Relaxed structures: Fd-3m Si(110) on P213 RuSi(110)

3 cells of Si(110) on 2 of RuSi(110), with [1-1-2] along [1-10]; the film is strained by −0.1% and −0.1% in the plane and +0.2% along its normal. The learned potential PET-MAD placed the film on the substrate, for up to three pairs of terminations. DFT then relaxed up to 6 Å on each side of the interface, with the rest of the substrate held and the rest of the film rigid, and the same atoms of each slab alone.

The interface (H6Ru56Si128), relaxed in r2SCAN+rVV10:
190
Lattice="0 6.6485 0 -9.4023 0 0 0 0 60.48" pbc="T T F"
Si -6.559 3.233 7.289
Si -1.858 3.233 7.289
Ru -8.878 2.634 7.811
Ru -4.176 2.634 7.811
Si -7.508 0.644 7.96
Si -2.806 0.644 7.96
Ru -5.184 0.105 8.558
Ru -0.482 0.105 8.558
Ru -7.497 4.997 8.683
Ru -2.796 4.997 8.683
Si -5.087 4.452 9.225
Si -0.386 4.452 9.225
Ru -6.482 2.418 9.499
Ru -1.78 2.418 9.499
Si -8.963 1.733 10.026
Si -4.262 1.733 10.026
Si -6.613 6.608 10.475
Si -1.912 6.608 10.475
Si -7.447 3.952 11.067
Si -2.746 3.952 11.067
Ru -8.857 5.855 11.07
Ru -4.156 5.855 11.07
Ru -5.256 3.335 11.882
Ru -0.555 3.335 11.882
Ru -7.604 1.663 11.957
Ru -2.903 1.663 11.957
Si -5.114 1.078 12.729
Si -0.413 1.078 12.729
Ru -6.487 5.785 12.729
Ru -1.786 5.785 12.729
Si -8.99 4.986 13.313
Si -4.288 4.986 13.313
Si -6.639 3.324 13.808
Si -1.938 3.324 13.808
Si -7.465 0.584 14.392
Si -2.763 0.584 14.392
Ru -8.838 2.525 14.392
Ru -4.136 2.525 14.392
Ru -5.266 0 15.19
Ru -0.565 0 15.19
Ru -7.616 4.986 15.255
Ru -2.915 4.986 15.255
Ru -6.487 2.461 16.054
Ru -1.786 2.461 16.054
Si -5.114 4.403 16.054
Si -0.413 4.403 16.054
Si -8.99 1.662 16.637
Si -4.288 1.662 16.637
Si -6.639 0 17.132
Si -1.938 0 17.132
Si -7.465 3.908 17.716
Si -2.763 3.908 17.716
Ru -8.838 5.85 17.716
Ru -4.136 5.85 17.716
Ru -5.266 3.324 18.514
Ru -0.565 3.324 18.514
Ru -7.616 1.662 18.579
Ru -2.915 1.662 18.579
Si -5.114 1.078 19.378
Si -0.413 1.078 19.378
Ru -6.487 5.785 19.378
Ru -1.786 5.785 19.378
Si -8.99 4.986 19.962
Si -4.288 4.986 19.962
Si -6.639 3.324 20.456
Si -1.938 3.324 20.456
Si -7.465 0.584 21.04
Si -2.763 0.584 21.04
Ru -8.838 2.525 21.04
Ru -4.136 2.525 21.04
Ru -5.266 0 21.839
Ru -0.565 0 21.839
Ru -7.616 4.986 21.903
Ru -2.915 4.986 21.903
Ru -6.487 2.461 22.702
Ru -1.786 2.461 22.702
Si -5.114 4.403 22.702
Si -0.413 4.403 22.702
Si -8.99 1.662 23.286
Si -4.288 1.662 23.286
Si -6.639 0 23.78
Si -1.938 0 23.78
Si -7.465 3.908 24.364
Si -2.763 3.908 24.364
Ru -8.838 5.85 24.364
Ru -4.136 5.85 24.364
Ru -0.563 3.329 25.142
Ru -7.614 1.651 25.23
Ru -2.898 1.655 25.205
Ru -5.267 3.329 25.157
Si -5.103 1.071 26.015
Si -0.424 1.063 26
Ru -1.775 5.776 26.022
Ru -6.482 5.782 26.065
Si -8.991 4.995 26.592
Si -4.218 5.002 26.587
Si -6.756 3.365 27.015
Si -1.912 3.363 27.088
Ru -4.083 2.54 27.604
Si -2.604 0.61 27.749
Ru -8.915 2.501 27.656
Si -7.479 0.592 27.79
Ru -7.798 5.025 28.602
Ru -5.305 0.044 28.657
Ru -2.925 4.99 28.659
Si -5.251 4.426 28.911
Ru -6.516 2.535 29.242
Si -0.536 4.414 29.294
Ru -0.574 0.186 29.429
Ru -1.923 2.501 29.505
Si -4.317 1.863 29.856
Si -8.674 2.153 30.032
Si -2.818 0.028 30.336
Si -3.19 3.926 30.926
Si -8.535 5.704 30.927
Si -6.194 5.99 30.858
Si -5.56 3.647 31.246
Si -1.016 1.369 31.494
Si -2.999 0.251 32.831
Si -5.378 0.244 32.891
Si -8.662 2.381 32.856
Si -9.335 4.63 32.88
Si -6.301 2.393 33.032
Si -2.29 4.674 32.957
Si -9.375 1.32 34.846
Si -2.315 1.328 34.835
Si -3.106 3.533 34.841
Si -8.578 5.752 34.819
Si -6.221 5.778 34.809
Si -5.463 3.559 34.873
Si -5.453 0.218 36.758
Si -3.102 0.22 36.759
Si -8.587 2.434 36.758
Si -6.236 2.436 36.759
Si -9.371 4.652 36.759
Si -2.319 4.651 36.758
Si -9.371 1.328 38.682
Si -2.319 1.326 38.682
Si -5.453 3.542 38.682
Si -3.102 3.544 38.682
Si -8.587 5.759 38.682
Si -6.236 5.76 38.682
Si -5.453 0.218 40.605
Si -3.102 0.22 40.606
Si -8.587 2.434 40.605
Si -6.236 2.436 40.606
Si -9.371 4.652 40.606
Si -2.319 4.651 40.605
Si -9.371 1.328 42.529
Si -2.319 1.326 42.529
Si -5.453 3.542 42.529
Si -3.102 3.544 42.529
Si -8.587 5.759 42.529
Si -6.236 5.76 42.529
Si -5.453 0.218 44.452
Si -3.102 0.22 44.452
Si -8.587 2.434 44.452
Si -6.236 2.436 44.452
Si -9.371 4.652 44.452
Si -2.319 4.651 44.452
Si -9.371 1.328 46.376
Si -2.319 1.326 46.376
Si -5.453 3.542 46.376
Si -3.102 3.544 46.376
Si -8.587 5.759 46.376
Si -6.236 5.76 46.376
Si -5.452 0.222 48.291
Si -3.103 0.219 48.292
Si -8.586 2.438 48.291
Si -6.237 2.436 48.292
Si -9.371 4.652 48.292
Si -2.318 4.654 48.291
Si -9.37 1.329 50.207
Si -2.316 1.332 50.206
Si -5.45 3.548 50.206
Si -3.102 3.545 50.207
Si -8.584 5.764 50.206
Si -6.236 5.761 50.207
Si -5.446 0.233 52.108
Si -3.108 0.216 52.108
Si -8.58 2.449 52.108
Si -6.242 2.433 52.108
Si -9.376 4.649 52.108
Si -2.312 4.665 52.108
H -2.608 0.924 53.325
H -9.083 1.743 53.325
H -5.742 3.14 53.325
H -2.815 3.959 53.325
H -8.876 5.357 53.325
H -5.949 6.175 53.325

The strained slab of Fd-3m Si(110) alone (H6Si72), relaxed in r2SCAN+rVV10:
78
Lattice="0 6.6485 0 -9.4023 0 0 0 0 35.84" pbc="T T F"
Si -9.387 1.337 6.658
Si -3.119 3.553 6.658
Si -6.253 5.77 6.658
Si -2.202 1.524 7.353
Si -5.336 3.74 7.353
Si -8.47 5.957 7.353
Si -5.578 0.073 8.73
Si -8.712 2.289 8.73
Si -2.443 4.505 8.73
Si -3.239 0.058 8.792
Si -6.373 2.274 8.793
Si -0.104 4.49 8.793
Si -2.424 1.212 10.705
Si -0.072 1.215 10.686
Si -5.557 3.428 10.705
Si -3.206 3.431 10.686
Si -8.692 5.644 10.705
Si -6.34 5.647 10.686
Si -5.564 0.093 12.623
Si -3.213 0.094 12.623
Si -8.698 2.309 12.623
Si -6.348 2.311 12.623
Si -2.43 4.525 12.623
Si -0.079 4.527 12.623
Si -2.43 1.201 14.546
Si -0.079 1.202 14.546
Si -5.564 3.417 14.546
Si -3.213 3.419 14.546
Si -8.698 5.633 14.546
Si -6.348 5.635 14.546
Si -5.564 0.093 16.469
Si -3.213 0.094 16.47
Si -8.698 2.309 16.469
Si -6.348 2.311 16.47
Si -2.43 4.525 16.469
Si -0.079 4.527 16.47
Si -2.43 1.201 18.393
Si -0.079 1.202 18.393
Si -5.564 3.417 18.393
Si -3.213 3.419 18.393
Si -8.698 5.633 18.393
Si -6.348 5.635 18.393
Si -5.564 0.093 20.316
Si -3.213 0.094 20.317
Si -8.698 2.309 20.316
Si -6.348 2.311 20.317
Si -2.43 4.525 20.316
Si -0.079 4.527 20.317
Si -2.43 1.201 22.24
Si -0.079 1.202 22.24
Si -5.564 3.417 22.24
Si -3.213 3.419 22.24
Si -8.698 5.633 22.24
Si -6.348 5.635 22.24
Si -5.563 0.097 24.155
Si -3.213 0.094 24.156
Si -8.697 2.313 24.155
Si -6.348 2.31 24.156
Si -2.429 4.529 24.155
Si -0.079 4.526 24.156
Si -2.427 1.207 26.07
Si -0.079 1.204 26.071
Si -5.561 3.423 26.07
Si -3.213 3.42 26.071
Si -8.695 5.639 26.07
Si -6.347 5.636 26.071
Si -5.557 0.108 27.972
Si -3.219 0.091 27.972
Si -8.691 2.324 27.972
Si -6.353 2.307 27.972
Si -2.423 4.54 27.972
Si -0.085 4.523 27.972
H -2.719 0.799 29.189
H -9.194 1.618 29.189
H -5.853 3.015 29.189
H -2.926 3.834 29.189
H -8.987 5.231 29.189
H -6.06 6.05 29.189
